Relaxed structures from a DFT study of a 6-layer stack of InSe in AbbA BccB CaaC AbbA BccB CaaC stacking; sites lettered from the bottom, anions in capitals

They can include metastable forms, forms that only their symmetry keeps from distorting, and reference structures, such as a clean host or a free molecule. Many lattices were held, and may come from another functional.

A free-standing sheet (12 In and 12 Se atoms), relaxed in r2SCAN+rVV10:
24
Lattice="3.4685 -2.0026 0 3.4685 2.0026 0 0 0 63" pbc="T T F"
Se 0 0 7.663
In 2.312 0 8.943
In 2.312 0 11.731
Se 0 0 13.011
Se 2.312 0 16.132
In 4.625 0 17.41
In 4.625 0 20.199
Se 2.312 0 21.478
Se 4.625 0 24.595
In 0 0 25.874
In 0 0 28.662
Se 4.625 0 29.942
Se 0 0 33.058
In 2.312 0 34.337
In 2.312 0 37.125
Se 0 0 38.405
Se 2.312 0 41.522
In 4.625 0 42.801
In 4.625 0 45.59
Se 2.312 0 46.869
Se 4.625 0 49.99
In 0 0 51.269
In 0 0 54.057
Se 4.625 0 55.337

A free-standing sheet (12 In and 12 Se atoms), relaxed in rev-vdW-DF2:
24
Lattice="3.4942 -2.0174 0 3.4942 2.0174 0 0 0 63" pbc="T T F"
Se 0 0 7.766
In 2.329 0 9.065
In 2.329 0 11.869
Se 0 0 13.171
Se 2.329 0 16.185
In 4.659 0 17.484
In 4.659 0 20.288
Se 2.329 0 21.59
Se 4.659 0 24.595
In 0 0 25.894
In 0 0 28.698
Se 4.659 0 30
Se 0 0 33.002
In 2.329 0 34.301
In 2.329 0 37.105
Se 0 0 38.407
Se 2.329 0 41.411
In 4.659 0 42.711
In 4.659 0 45.515
Se 2.329 0 46.816
Se 4.659 0 49.83
In 0 0 51.131
In 0 0 53.935
Se 4.659 0 55.233

A free-standing sheet (12 In and 12 Se atoms), relaxed in optB86b-vdW:
24
Lattice="3.4831 -2.011 0 3.4831 2.011 0 0 0 63" pbc="T T F"
Se 0 0 7.748
In 2.322 0 9.052
In 2.322 0 11.85
Se 0 0 13.158
Se 2.322 0 16.171
In 4.644 0 17.476
In 4.644 0 20.275
Se 2.322 0 21.581
Se 4.644 0 24.588
In 0 0 25.893
In 0 0 28.691
Se 4.644 0 29.998
Se 0 0 33.003
In 2.322 0 34.307
In 2.322 0 37.106
Se 0 0 38.412
Se 2.322 0 41.419
In 4.644 0 42.724
In 4.644 0 45.523
Se 2.322 0 46.829
Se 4.644 0 49.844
In 0 0 51.15
In 0 0 53.948
Se 4.644 0 55.252

A free-standing sheet (12 In and 12 Se atoms), relaxed in LDA:
24
Lattice="3.422 -1.9757 0 3.422 1.9757 0 0 0 62" pbc="T T F"
Se 0 0 7.892
In 2.281 0 9.174
In 2.281 0 11.916
Se 0 0 13.203
Se 2.281 0 16.069
In 4.563 0 17.354
In 4.563 0 20.097
Se 2.281 0 21.384
Se 4.563 0 24.249
In 0 0 25.534
In 0 0 28.277
Se 4.563 0 29.564
Se 0 0 32.436
In 2.281 0 33.721
In 2.281 0 36.465
Se 0 0 37.751
Se 2.281 0 40.617
In 4.563 0 41.902
In 4.563 0 44.645
Se 2.281 0 45.932
Se 4.563 0 48.799
In 0 0 50.084
In 0 0 52.826
Se 4.563 0 54.108
